Relaxed crystal structures

Li2Ni12Si7 (P-6), relaxed in r2SCAN:
{"group": "P-6", "cell": {"a": 9.235, "c": 3.359}, "sites": [["Li", "1a", 0, 0, 0], ["Li", "1d", "1/3", "2/3", 0.5], ["Ni", "3j", 0.1045, 0.3923, 0], ["Ni", "3j", 0.3926, 0.2162, 0], ["Ni", "3k", 0.048, 0.7704, 0.5], ["Ni", "3k", 0.5317, 0.1013, 0.5], ["Si", "1e", "2/3", "1/3", 0], ["Si", "3j", 0.0787, 0.6208, 0], ["Si", "3k", 0.2519, 0.0403, 0.5]]}

YCu2Si2 (I4/mmm), relaxed in r2SCAN:
{"group": "I4/mmm", "cell": {"a": 3.963, "c": 9.922}, "sites": [["Y", "2a", 0, 0, 0], ["Cu", "4d", 0, 0.5, 0.25], ["Si", "4e", 0, 0, 0.3816]]}

Sm3NiSi2 (Pnma), relaxed in PBEsol:
{"group": "Pnma", "cell": {"a": 11.421, "b": 4.142, "c": 11.275}, "sites": [["Sm", "4c", 0.0594, 0.25, 0.1209], ["Sm", "4c", 0.212, 0.25, 0.8017], ["Sm", "4c", 0.3843, 0.25, 0.0599], ["Ni", "4c", 0.1297, 0.25, 0.3629], ["Si", "4c", 0.299, 0.25, 0.4924], ["Si", "4c", 0.4707, 0.25, 0.8117]]}

Lu3Cu4Si4 (Immm), relaxed in r2SCAN:
{"group": "Immm", "cell": {"a": 4.036, "b": 6.45, "c": 13.369}, "sites": [["Lu", "2a", 0, 0, 0], ["Lu", "4j", 0.5, 0, 0.3716], ["Cu", "8l", 0, 0.3081, 0.3297], ["Si", "4h", 0, 0.1866, 0.5], ["Si", "4i", 0, 0, 0.2165]]}
